Relaxed structures: Fd-3m LiZn(100) on P-421c Pd4Se(110)

7 cells of LiZn(100) on 3 of Pd4Se(110), with [013] along [1-11]; the film is strained by +2.7% and −4.6% in the plane and +1.4% along its normal. The learned potential PET-MAD placed the film on the substrate, for up to three pairs of terminations. DFT then relaxed up to 6 Å on each side of the interface, with the rest of the substrate held and the rest of the film rigid, and the same atoms of each slab alone.

The interface (56 Li, 96 Pd, 24 Se and 56 Zn atoms), relaxed in r2SCAN+rVV10:
232
Lattice="5.6772 7.4317 0 -11.3544 7.4317 0 0 0 40.32" pbc="T T F"
Pd -0.834 2.279 7.248
Pd -9.346 8.867 7.249
Pd -3.669 8.867 7.249
Pd 2.008 8.867 7.249
Pd -6.511 9.711 7.248
Pd -0.834 9.711 7.248
Se -2.813 3.752 7.383
Se 2.865 3.752 7.383
Se -5.647 7.4 7.376
Se 0.03 7.4 7.376
Se -2.813 11.184 7.383
Se -5.647 14.832 7.376
Pd -6.568 5.223 8.042
Pd -0.891 5.223 8.042
Pd -3.726 5.933 8.043
Pd 1.951 5.933 8.043
Pd -6.568 12.655 8.042
Pd -3.726 13.364 8.043
Pd -4.696 3.301 9.016
Pd 0.981 3.301 9.016
Pd -7.532 7.85 9.018
Pd -1.854 7.85 9.018
Pd 3.823 7.85 9.018
Pd -4.696 10.733 9.016
Pd -1.933 3.244 9.715
Pd -10.451 7.907 9.715
Pd -4.774 7.907 9.715
Pd 0.903 7.907 9.715
Pd -7.611 10.675 9.715
Pd -1.933 10.675 9.715
Pd -3.702 5.209 10.751
Pd 1.975 5.209 10.751
Pd -6.541 5.937 10.753
Pd -0.864 5.937 10.753
Pd -3.703 12.641 10.751
Pd -6.541 13.369 10.753
Se -0.01 3.7 11.219
Se -8.528 7.448 11.219
Se -2.851 7.448 11.219
Se 2.826 7.448 11.219
Se -5.687 11.131 11.219
Se -0.01 11.131 11.219
Pd -0.883 1.47 11.728
Pd -6.56 8.902 11.728
Pd -0.883 8.902 11.728
Pd -9.396 9.677 11.731
Pd -3.719 9.677 11.731
Pd 1.958 9.677 11.731
Pd -1.958 4.236 12.695
Pd -10.474 6.912 12.695
Pd -4.797 6.912 12.695
Pd 0.88 6.912 12.695
Pd -7.636 11.668 12.695
Pd -1.958 11.668 12.695
Pd -4.797 4.236 13.463
Pd 0.88 4.236 13.463
Pd -7.636 6.912 13.463
Pd -1.958 6.912 13.463
Pd 3.719 6.912 13.463
Pd -4.797 11.668 13.463
Pd -0.88 2.242 14.417
Pd -9.396 8.905 14.417
Pd -3.719 8.905 14.417
Pd 1.959 8.905 14.417
Pd -6.557 9.674 14.417
Pd -0.88 9.674 14.417
Se 0 0 14.937
Se -2.839 3.716 14.937
Se 2.839 3.716 14.937
Se -5.677 7.432 14.937
Se 0 7.432 14.937
Se -2.839 11.148 14.937
Pd -6.557 5.19 15.457
Pd -0.88 5.19 15.457
Pd -3.719 5.958 15.457
Pd 1.959 5.958 15.457
Pd -6.557 12.621 15.457
Pd -3.719 13.39 15.457
Pd -4.786 10.616 16.346
Pd -4.787 3.244 16.38
Pd 0.902 3.215 16.441
Pd -7.622 7.934 16.391
Pd -1.954 7.942 16.41
Pd 3.715 7.931 16.402
Pd -1.87 3.187 17.114
Pd -4.729 7.935 17.131
Pd -10.478 7.939 17.18
Pd 0.779 7.919 17.161
Pd -7.621 10.631 17.174
Pd -1.892 10.628 17.153
Pd -3.601 12.655 18.083
Pd 1.954 5.119 18.232
Pd -0.887 5.871 18.18
Pd -6.447 5.998 18.25
Pd -3.652 5.164 18.319
Pd -6.531 13.439 18.268
Se -5.6 11.239 18.514
Se -8.443 7.447 18.642
Se -2.814 7.435 18.648
Se 2.775 7.373 18.581
Se -5.645 3.748 18.662
Se -0.128 3.628 18.765
Pd 1.989 9.675 18.824
Pd -6.503 8.856 19.035
Pd -3.772 9.739 19.038
Pd -9.501 9.664 19.109
Pd -1.009 1.36 19.349
Pd -1.086 9.083 19.352
Pd 0.779 7.295 20.034
Pd -7.485 11.206 20.107
Pd -10.346 7.113 20.172
Pd -2.117 3.866 20.425
Pd -4.724 7.272 20.373
Li -1.679 11.26 20.645
Pd -3.972 11.972 20.726
Pd 0.899 4.577 20.839
Pd -1.769 6.678 20.846
Pd 3.16 6.181 20.875
Pd -7.433 6.406 20.935
Pd 0.832 10.6 21.078
Li -7.962 8.839 21.177
Li 2.636 8.855 21.157
Zn -5.435 9.91 21.191
Li 0.623 2.22 21.427
Pd -3.048 9.172 21.627
Zn 4.852 7.659 21.743
Zn -5.33 5.468 21.942
Zn -0.515 8.645 21.879
Li -6.056 12.523 21.956
Zn 2.825 3.942 22.336
Zn -1.075 4.854 22.403
Li 1.124 6.482 22.375
Zn -9.494 6.551 22.427
Li -3.213 6.748 22.815
Zn -3.39 3.994 22.919
Li -5.501 7.997 22.859
Li -3.661 11.44 23.142
Li -1.43 2.361 23.421
Zn -7.273 6.108 23.545
Li -0.295 10.903 23.467
Li 3.398 6.126 23.603
Zn 1.463 8.739 23.629
Zn -6.566 10.397 23.577
Zn 0.826 4.136 23.782
Li -8.943 8.932 23.794
Li -0.841 6.984 23.851
Zn -2.302 9.269 23.931
Zn -11.244 7.441 23.978
Li -5.036 5.697 24.979
Li -1.436 4.679 25.092
Zn -5.906 12.513 25.073
Zn 1.269 6.355 25.232
Li -9.196 6.577 25.215
Zn -6.803 8.299 25.191
Li -4.5 9.851 25.168
Li -8.435 11.163 25.21
Zn 0.401 2.117 25.347
Zn -3.626 3.088 25.32
Li 3.572 8.045 25.28
Zn -2.036 11.553 25.287
Zn -2.828 7.362 25.499
Li -0.319 8.943 25.501
Li 0.81 4.229 26.741
Li -7.186 6.219 26.748
Zn -8.862 8.897 26.746
Li -5.642 14.708 26.713
Zn 3.303 5.781 26.761
Zn -0.744 6.735 26.815
Zn -4.874 7.824 26.836
Li -6.46 10.5 26.77
Zn 0.035 11.123 26.795
Zn -4.038 12.046 26.822
Zn -1.598 2.606 26.854
Li -3.231 5.195 26.908
Li 1.67 8.375 26.903
Li -2.422 9.529 26.856
Li 0.44 2.019 28.339
Li -3.615 3.08 28.339
Zn -1.182 4.674 28.328
Zn -5.237 5.736 28.328
Li 1.251 6.266 28.339
Zn -9.292 6.798 28.328
Li -2.804 7.327 28.339
Zn 3.685 7.859 28.328
Li -6.859 8.389 28.339
Zn -0.371 8.921 28.328
Zn -4.426 9.983 28.328
Zn -8.481 11.044 28.328
Li -1.993 11.574 28.339
Li -6.048 12.636 28.339
Li -1.588 2.551 29.778
Li 3.278 5.736 29.778
Li -0.777 6.798 29.778
Li -4.832 7.859 29.778
Li -8.888 8.921 29.778
Li 0.034 11.044 29.778
Li -4.021 12.106 29.778
Zn 0.846 4.143 29.861
Zn -3.209 5.205 29.861
Zn -7.264 6.266 29.861
Zn 1.657 8.39 29.861
Zn -2.398 9.451 29.861
Zn -6.453 10.513 29.861
Zn -5.642 14.76 29.861
Li -1.181 4.673 31.323
Li -5.237 5.734 31.323
Li -9.292 6.796 31.323
Li 3.685 7.858 31.323
Li -0.37 8.919 31.323
Li -4.426 9.981 31.323
Li -8.481 11.043 31.323
Zn 0.436 2.02 31.387
Zn -3.619 3.082 31.387
Zn 1.247 6.267 31.387
Zn -2.808 7.329 31.387
Zn -6.863 8.39 31.387
Zn -1.997 11.575 31.387
Zn -6.052 12.637 31.387
Zn -1.593 2.552 32.739
Zn 3.273 5.737 32.739
Zn -0.782 6.799 32.739
Zn -4.837 7.861 32.739
Zn -8.892 8.922 32.739
Zn 0.029 11.046 32.739
Zn -4.026 12.107 32.739
Li 0.842 4.139 33.176
Li -3.213 5.201 33.176
Li -7.268 6.262 33.176
Li 1.653 8.386 33.176
Li -2.402 9.448 33.176
Li -6.457 10.509 33.176
Li -5.646 14.756 33.176

The strained slab of Fd-3m LiZn(100) alone (56 Li and 56 Zn atoms), relaxed in r2SCAN+rVV10:
112
Lattice="5.6772 7.4317 0 -11.3544 7.4317 0 0 0 25.6" pbc="T T F"
Li 0.433 2.014 7.053
Li -3.622 3.076 7.053
Li 1.244 6.261 7.053
Li -2.811 7.322 7.053
Li -6.866 8.384 7.053
Li -2 11.569 7.053
Li -6.055 12.631 7.053
Zn -1.189 4.668 7.567
Zn -5.244 5.73 7.567
Zn -9.299 6.792 7.567
Zn 3.677 7.854 7.567
Zn -0.378 8.915 7.567
Zn -4.433 9.977 7.567
Zn -8.488 11.039 7.567
Zn 0.839 4.137 8.894
Zn -3.216 5.199 8.894
Zn -7.272 6.261 8.894
Zn 1.65 8.384 8.894
Zn -2.405 9.446 8.894
Zn -6.461 10.507 8.894
Zn -5.649 14.754 8.894
Li -1.594 2.545 8.978
Li 3.272 5.73 8.978
Li -0.783 6.792 8.978
Li -4.838 7.853 8.978
Li -8.893 8.915 8.978
Li 0.028 11.038 8.978
Li -4.027 12.1 8.978
Zn 0.433 2.014 10.507
Zn -3.622 3.075 10.507
Li -1.189 4.668 10.545
Li -5.244 5.73 10.545
Zn 1.244 6.26 10.507
Li -9.299 6.792 10.545
Zn -2.811 7.322 10.507
Li 3.678 7.853 10.545
Zn -6.866 8.384 10.507
Li -0.377 8.915 10.545
Li -4.433 9.977 10.545
Li -8.488 11.038 10.545
Zn -2 11.569 10.507
Zn -6.055 12.63 10.507
Li 0.839 4.137 12.044
Li -3.216 5.198 12.044
Li -7.271 6.26 12.044
Li 1.65 8.383 12.044
Li -2.405 9.445 12.044
Li -6.46 10.507 12.044
Li -5.649 14.753 12.044
Zn -1.594 2.545 12.051
Zn 3.272 5.73 12.051
Zn -0.783 6.792 12.051
Zn -4.838 7.853 12.051
Zn -8.893 8.915 12.051
Zn 0.028 11.038 12.051
Zn -4.027 12.1 12.051
Zn -1.188 4.669 13.547
Zn -5.243 5.73 13.547
Zn -9.298 6.792 13.547
Zn 3.678 7.854 13.547
Zn -0.377 8.915 13.547
Zn -4.432 9.977 13.547
Zn -8.487 11.039 13.547
Li 0.433 2.013 13.557
Li -3.622 3.075 13.557
Li 1.244 6.26 13.557
Li -2.811 7.321 13.557
Li -6.866 8.383 13.557
Li -2 11.568 13.557
Li -6.055 12.63 13.557
Li -1.595 2.545 14.997
Li 3.272 5.73 14.997
Li -0.784 6.792 14.997
Li -4.839 7.853 14.997
Li -8.894 8.915 14.997
Li 0.027 11.038 14.997
Li -4.028 12.1 14.997
Zn 0.84 4.137 15.08
Zn -3.215 5.199 15.08
Zn -7.27 6.261 15.08
Zn 1.651 8.384 15.08
Zn -2.404 9.446 15.08
Zn -6.459 10.507 15.08
Zn -5.648 14.754 15.08
Li -1.188 4.667 16.542
Li -5.243 5.728 16.542
Li -9.298 6.79 16.542
Li 3.678 7.852 16.542
Li -0.377 8.914 16.542
Li -4.432 9.975 16.542
Li -8.487 11.037 16.542
Zn 0.43 2.014 16.606
Zn -3.625 3.076 16.606
Zn 1.241 6.261 16.606
Zn -2.814 7.323 16.606
Zn -6.869 8.384 16.606
Zn -2.003 11.569 16.606
Zn -6.058 12.631 16.606
Zn -1.599 2.547 17.957
Zn 3.267 5.732 17.957
Zn -0.788 6.793 17.957
Zn -4.843 7.855 17.957
Zn -8.899 8.917 17.957
Zn 0.023 11.04 17.957
Zn -4.032 12.102 17.957
Li 0.836 4.133 18.395
Li -3.22 5.195 18.395
Li -7.275 6.257 18.395
Li 1.647 8.38 18.395
Li -2.408 9.442 18.395
Li -6.464 10.503 18.395
Li -5.653 14.75 18.395

The interface (56 Li, 96 Pd, 24 Se and 56 Zn atoms), relaxed in r2SCAN+rVV10:
232
Lattice="5.6772 7.4317 0 -11.3544 7.4317 0 0 0 40.32" pbc="T T F"
Pd -1.48 3.342 7.281
Pd -9.999 7.814 7.28
Pd -4.321 7.814 7.28
Pd 1.356 7.814 7.28
Pd -7.157 10.774 7.281
Pd -1.48 10.774 7.281
Se -4.673 3.515 7.791
Se 1.004 3.515 7.791
Se -7.512 7.636 7.784
Se -1.835 7.636 7.784
Se 3.842 7.636 7.784
Se -4.673 10.947 7.791
Pd -3.144 5.466 8.01
Pd 2.533 5.466 8.01
Pd -5.984 5.689 8.015
Pd -0.307 5.689 8.015
Pd -3.144 12.898 8.01
Pd -5.984 13.121 8.015
Pd -0.196 1.711 9.057
Pd -3.033 2.008 9.057
Pd -5.874 9.143 9.057
Pd -0.196 9.143 9.057
Pd -8.711 9.44 9.057
Pd -3.033 9.44 9.057
Pd -1.686 4.268 9.94
Pd -10.199 6.882 9.94
Pd -4.521 6.882 9.94
Pd 1.156 6.882 9.94
Pd -7.363 11.7 9.94
Pd -1.686 11.7 9.94
Pd -4.637 4.081 10.319
Pd 1.041 4.081 10.319
Pd -7.472 7.066 10.32
Pd -1.795 7.066 10.32
Pd 3.883 7.066 10.32
Pd -4.637 11.513 10.319
Pd -0.878 2.248 11.599
Pd -9.394 8.9 11.6
Pd -3.716 8.9 11.6
Pd 1.961 8.9 11.6
Pd -6.555 9.68 11.599
Pd -0.878 9.68 11.599
Se 0 0 12.01
Se -2.839 3.716 12.01
Se 2.839 3.716 12.01
Se -5.677 7.432 12.01
Se 0 7.432 12.01
Se -2.839 11.148 12.01
Pd -6.557 5.19 12.53
Pd -0.88 5.19 12.53
Pd -3.719 5.958 12.53
Pd 1.959 5.958 12.53
Pd -6.557 12.621 12.53
Pd -3.719 13.39 12.53
Pd -4.797 3.196 13.483
Pd 0.88 3.196 13.483
Pd -7.636 7.952 13.483
Pd -1.958 7.952 13.483
Pd 3.719 7.952 13.483
Pd -4.797 10.628 13.483
Pd -1.958 3.196 14.252
Pd -10.474 7.952 14.252
Pd -4.797 7.952 14.252
Pd 0.88 7.952 14.252
Pd -7.636 10.628 14.252
Pd -1.958 10.628 14.252
Pd -3.719 5.19 15.206
Pd 1.958 5.19 15.206
Pd -6.557 5.958 15.206
Pd -0.88 5.958 15.206
Pd -3.719 12.621 15.206
Pd -6.557 13.39 15.206
Se -5.653 3.708 15.727
Se -2.824 7.429 15.72
Se 2.825 7.426 15.683
Se -8.455 7.462 15.688
Se -5.705 11.153 15.708
Se 0.008 3.733 15.75
Pd -0.898 1.464 16.17
Pd -9.419 9.69 16.24
Pd -3.754 9.686 16.177
Pd -0.916 8.929 16.287
Pd 1.961 9.662 16.284
Pd -6.594 8.973 16.404
Pd -10.421 6.932 17.05
Pd -1.961 4.288 17.177
Pd -4.756 6.94 17.183
Pd 0.882 6.955 17.172
Pd -1.959 11.616 17.153
Pd -7.635 11.606 17.27
Pd -7.59 6.819 17.928
Pd 3.669 6.871 17.926
Pd -4.814 4.25 17.999
Pd -1.975 6.922 18.034
Pd -4.865 11.69 17.958
Pd 0.856 4.353 18.063
Pd -0.974 2.317 18.763
Pd -3.799 9.054 18.832
Pd -9.181 8.982 18.888
Pd 2.063 8.943 18.974
Pd -0.879 9.786 19.03
Se 0.024 0.162 19.123
Se 0.021 7.535 19.345
Se -5.784 7.616 19.333
Se -2.87 11.296 19.387
Se -2.784 3.921 19.451
Se 2.813 3.928 19.524
Pd -3.842 13.539 19.765
Pd -3.928 6.036 19.938
Pd -6.331 10.039 19.853
Pd -6.563 12.816 20.021
Pd -6.614 5.174 20.302
Pd 2.08 6.435 20.278
Pd -0.704 5.359 20.563
Pd 0.749 2.954 20.74
Pd -2.148 7.997 20.74
Pd -4.614 3.055 20.975
Pd -7.71 7.812 20.963
Pd 4.446 8.167 21.136
Pd -3.865 10.156 21.428
Li -1.649 3.185 21.62
Li -4.712 7.861 21.575
Zn -10.121 8.009 21.615
Zn -1.331 10.276 21.664
Li -8.257 10.074 21.77
Zn 2.184 8.57 21.993
Li -3.225 12.702 21.978
Li -0.119 7.394 22.052
Zn -5.946 11.383 22.05
Zn 1.348 4.897 22.184
Zn -2.651 6.02 22.205
Li 3.691 6.133 22.195
Li -4.985 4.84 22.302
Zn -6.673 6.532 22.667
Li -2.515 8.431 23.321
Li 0.811 2.575 23.378
Zn -0.708 5.141 23.545
Li -6.24 9.103 23.462
Zn 0.286 9.64 23.523
Li -5.442 13.584 23.492
Zn -8.707 7.629 23.613
Zn -1.454 1.041 23.655
Li -3.101 3.661 23.663
Zn -3.909 10.725 23.82
Zn -7.967 11.714 23.805
Li -1.455 11.843 23.834
Li 1.793 6.833 23.881
Zn -4.565 6.545 23.969
Zn -0.314 7.532 25.11
Zn -1.041 3.166 25.237
Li 1.318 4.705 25.21
Li -2.548 5.885 25.196
Zn -8.356 9.62 25.218
Li -5.942 11.283 25.245
Zn -3.457 12.89 25.17
Zn -5.05 4.275 25.301
Zn 3.893 6.388 25.27
Li -6.733 6.943 25.276
Li -10.731 8.044 25.298
Li 2.193 9.035 25.286
Zn -4.288 8.622 25.355
Li -1.782 9.99 25.378
Li -3.861 10.756 26.731
Li -1.44 1.082 26.774
Zn 0.989 2.696 26.819
Zn -3.029 3.759 26.794
Zn -7.117 4.819 26.788
Li -0.612 5.365 26.763
Li -4.656 6.409 26.795
Zn 1.792 6.909 26.762
Li -8.729 7.499 26.798
Zn -2.242 7.965 26.816
Zn -6.323 9.104 26.797
Li 0.213 9.575 26.797
Li -7.956 11.733 26.794
Zn -5.465 13.336 26.805
Li -1.029 3.232 28.322
Li -5.084 4.294 28.322
Zn 1.405 4.826 28.311
Zn -2.65 5.888 28.311
Li 3.837 6.417 28.322
Zn -6.706 6.949 28.311
Li -0.218 7.479 28.322
Zn -10.761 8.011 28.311
Li -4.273 8.54 28.322
Zn 2.216 9.073 28.311
Li -8.328 9.602 28.322
Zn -1.839 10.134 28.311
Zn -5.894 11.196 28.311
Li -3.462 12.787 28.322
Zn -1.434 1.11 29.844
Li 0.998 2.703 29.761
Li -3.057 3.764 29.761
Li -7.112 4.826 29.761
Zn -0.622 5.356 29.844
Zn -4.678 6.418 29.844
Li 1.809 6.949 29.761
Zn -8.733 7.48 29.844
Li -2.246 8.011 29.761
Li -6.301 9.072 29.761
Zn 0.189 9.603 29.844
Zn -3.867 10.665 29.844
Zn -7.922 11.726 29.844
Li -5.49 13.319 29.761
Li 1.405 4.824 31.306
Li -2.65 5.886 31.306
Li -6.705 6.948 31.306
Li -10.761 8.009 31.306
Li 2.216 9.071 31.306
Li -1.839 10.133 31.306
Li -5.894 11.194 31.306
Zn -1.032 3.233 31.37
Zn -5.088 4.295 31.37
Zn 3.834 6.419 31.37
Zn -0.221 7.48 31.37
Zn -4.277 8.542 31.37
Zn -8.332 9.604 31.37
Zn -3.465 12.789 31.37
Zn 0.994 2.704 32.722
Zn -3.062 3.766 32.722
Zn -7.117 4.827 32.722
Zn 1.805 6.951 32.722
Zn -2.251 8.012 32.722
Zn -6.306 9.074 32.722
Zn -5.495 13.321 32.722
Li -1.438 1.106 33.16
Li -0.627 5.352 33.16
Li -4.682 6.414 33.16
Li -8.737 7.476 33.16
Li 0.184 9.599 33.16
Li -3.871 10.661 33.16
Li -7.926 11.723 33.16

The interface (56 Li, 96 Pd, 24 Se and 56 Zn atoms), relaxed in r2SCAN+rVV10:
232
Lattice="5.6772 7.4317 0 -11.3544 7.4317 0 0 0 40.32" pbc="T T F"
Pd 1.161 2.871 7.056
Pd -7.378 8.278 7.055
Pd -1.701 8.278 7.055
Pd 3.977 8.278 7.055
Pd -4.516 10.303 7.056
Pd 1.161 10.303 7.056
Pd -1.92 3.401 7.699
Pd -10.45 7.755 7.704
Pd -4.772 7.755 7.704
Pd 0.905 7.755 7.704
Pd -7.597 10.833 7.699
Pd -1.92 10.833 7.699
Pd -3.744 5.196 8.573
Pd 1.933 5.196 8.573
Pd -6.585 5.952 8.574
Pd -0.908 5.952 8.574
Pd -3.744 12.628 8.573
Pd -6.585 13.383 8.574
Se -5.624 3.716 9.008
Se 0.054 3.716 9.008
Se -8.469 7.431 9.008
Se -2.792 7.431 9.008
Se 2.885 7.431 9.008
Se -5.624 11.148 9.008
Pd -0.799 1.501 9.644
Pd -6.477 8.933 9.644
Pd -0.799 8.933 9.644
Pd -9.311 9.652 9.648
Pd -3.634 9.652 9.648
Pd 2.044 9.652 9.648
Pd -1.916 4.25 10.586
Pd -10.433 6.901 10.585
Pd -4.756 6.901 10.585
Pd 0.921 6.901 10.585
Pd -7.593 11.682 10.586
Pd -1.916 11.682 10.586
Pd -4.786 4.204 11.305
Pd 0.891 4.204 11.305
Pd -7.622 6.946 11.303
Pd -1.945 6.946 11.303
Pd 3.732 6.946 11.303
Pd -4.786 11.636 11.305
Pd -0.88 2.242 12.276
Pd -9.396 8.905 12.276
Pd -3.719 8.905 12.276
Pd 1.959 8.905 12.276
Pd -6.557 9.674 12.276
Pd -0.88 9.674 12.276
Se 0 0 12.796
Se -2.839 3.716 12.796
Se 2.839 3.716 12.796
Se -5.677 7.432 12.796
Se 0 7.432 12.796
Se -2.839 11.148 12.796
Pd -6.557 5.19 13.316
Pd -0.88 5.19 13.316
Pd -3.719 5.958 13.316
Pd 1.959 5.958 13.316
Pd -6.557 12.621 13.316
Pd -3.719 13.39 13.316
Pd -4.797 3.196 14.27
Pd 0.88 3.196 14.27
Pd -7.636 7.952 14.27
Pd -1.958 7.952 14.27
Pd 3.719 7.952 14.27
Pd -4.797 10.628 14.27
Pd -1.958 3.196 15.038
Pd -10.474 7.952 15.038
Pd -4.797 7.952 15.038
Pd 0.88 7.952 15.038
Pd -7.636 10.628 15.038
Pd -1.958 10.628 15.038
Pd -3.692 5.192 15.986
Pd 1.976 5.203 15.997
Pd -6.545 5.973 15.977
Pd -0.842 5.981 16.011
Pd -3.754 12.6 15.965
Pd -6.591 13.332 15.978
Se -8.524 7.406 16.442
Se -5.688 3.742 16.503
Se -0.039 3.732 16.503
Se -2.799 7.426 16.515
Se 2.871 7.45 16.493
Se -5.701 11.084 16.535
Pd -0.879 8.91 16.945
Pd -9.437 9.695 16.868
Pd 1.96 9.739 16.948
Pd -6.613 8.87 17.129
Pd -3.748 9.631 17.098
Pd -0.967 1.573 17.292
Pd -10.467 6.886 17.878
Pd -4.715 6.889 17.946
Pd -1.988 11.634 17.927
Pd 0.954 7.08 17.98
Pd -1.936 4.333 18.052
Pd -7.639 11.462 18.051
Pd 1.077 4.416 18.582
Pd 3.735 6.713 18.745
Pd -7.734 6.791 18.692
Pd -4.791 4.235 18.789
Pd -1.822 7.016 18.845
Pd -4.777 11.691 18.79
Pd -9.258 9.225 19.464
Pd -1.022 9.735 19.539
Pd 2.323 9.082 19.564
Se -0.027 0.608 19.77
Se -5.789 7.658 19.933
Pd -3.758 9.114 19.903
Pd -0.664 2.875 20.125
Pd -6.639 9.906 20.141
Se 0.258 7.822 20.191
Se -2.86 4.028 20.339
Se -2.795 11.402 20.288
Se -6.927 12.366 20.498
Pd -3.776 6.37 20.738
Pd -0.056 5.441 20.797
Li 2.091 3.877 20.984
Pd -6.282 5.067 20.994
Pd -4.539 13.517 21.06
Pd 2.465 6.63 21.339
Pd -7.958 7.587 21.265
Li -4.909 10.976 21.789
Li -2.561 1.892 21.987
Li -10.137 8.667 21.954
Li -0.892 10.112 22.023
Zn 4.753 7.004 22.311
Zn -3.265 8.426 22.265
Li -1.761 6.047 22.402
Li -5.736 7.12 22.444
Zn -0.258 3.496 22.504
Zn -4.246 4.513 22.483
Zn -7.491 9.682 22.511
Zn -8.238 5.493 22.588
Zn 0.542 7.682 22.637
Li 1.03 5.371 23.34
Li -7.348 12.152 23.381
Zn -4.656 13.627 23.749
Zn 1.87 2.895 23.942
Zn -6.258 4.867 23.913
Zn 2.774 7.284 23.868
Li -3.001 10.688 23.926
Zn -2.279 3.866 24.026
Li -3.739 6.581 24.034
Li -7.947 7.686 23.955
Zn -1.404 8.29 24.025
Zn -5.381 9.266 23.961
Li -0.57 1.427 24.1
Li 1.036 9.805 24.071
Zn -5.124 11.484 25.318
Li -0.113 3.625 25.417
Li -8.305 5.519 25.418
Zn -1.642 6.032 25.41
Zn -5.824 7.123 25.446
Li 0.689 7.514 25.409
Li -7.439 9.94 25.404
Li -4.248 4.509 25.54
Zn 2.332 5.023 25.537
Li 4.73 6.559 25.452
Zn -9.888 8.227 25.505
Zn -2.601 1.816 25.562
Li -3.405 8.701 25.556
Zn -1.016 10.334 25.559
Zn -0.544 1.336 27.01
Li 1.873 2.893 27.009
Li -2.17 3.971 27.013
Li -6.261 5.05 27.005
Zn -3.798 6.601 27.034
Li 2.702 7.145 27.014
Zn -7.829 7.693 26.976
Li -1.343 8.165 26.98
Li -5.444 9.309 26.988
Zn 1.048 9.777 27.019
Zn -3.041 10.885 27.007
Li -4.604 13.518 26.999
Zn 0.27 5.56 27.09
Zn -7.029 11.94 27.069
Zn -0.149 3.439 28.541
Zn -4.204 4.501 28.541
Zn -8.259 5.563 28.541
Zn 4.717 6.624 28.541
Zn 0.662 7.686 28.541
Zn -3.393 8.748 28.541
Zn -7.448 9.809 28.541
Li -2.582 1.845 28.551
Li 2.284 5.03 28.551
Li -1.771 6.092 28.551
Li -5.827 7.154 28.551
Li -9.882 8.216 28.551
Li -0.96 10.339 28.551
Li -5.016 11.4 28.551
Li -0.555 1.316 29.991
Li 0.256 5.562 29.991
Li -3.8 6.624 29.991
Li -7.855 7.686 29.991
Li 1.067 9.809 29.991
Li -2.989 10.871 29.991
Li -7.044 11.932 29.991
Zn 1.879 2.908 30.073
Zn -2.176 3.97 30.073
Zn -6.231 5.031 30.073
Zn 2.69 7.155 30.073
Zn -1.365 8.216 30.073
Zn -5.42 9.278 30.073
Zn -4.609 13.525 30.073
Li -0.149 3.438 31.536
Li -4.204 4.499 31.536
Li -8.259 5.561 31.536
Li 4.718 6.623 31.536
Li 0.662 7.684 31.536
Li -3.393 8.746 31.536
Li -7.448 9.807 31.536
Zn -2.586 1.847 31.6
Zn 2.28 5.032 31.6
Zn -1.775 6.093 31.6
Zn -5.83 7.155 31.6
Zn -9.885 8.217 31.6
Zn -0.964 10.34 31.6
Zn -5.019 11.402 31.6
Zn -0.56 1.317 32.951
Zn 0.251 5.564 32.951
Zn -3.804 6.626 32.951
Zn -7.859 7.687 32.951
Zn 1.062 9.811 32.951
Zn -2.993 10.872 32.951
Zn -7.048 11.934 32.951
Li 1.875 2.904 33.389
Li -2.18 3.966 33.389
Li -6.235 5.027 33.389
Li 2.686 7.151 33.389
Li -1.369 8.212 33.389
Li -5.425 9.274 33.389
Li -4.613 13.521 33.389
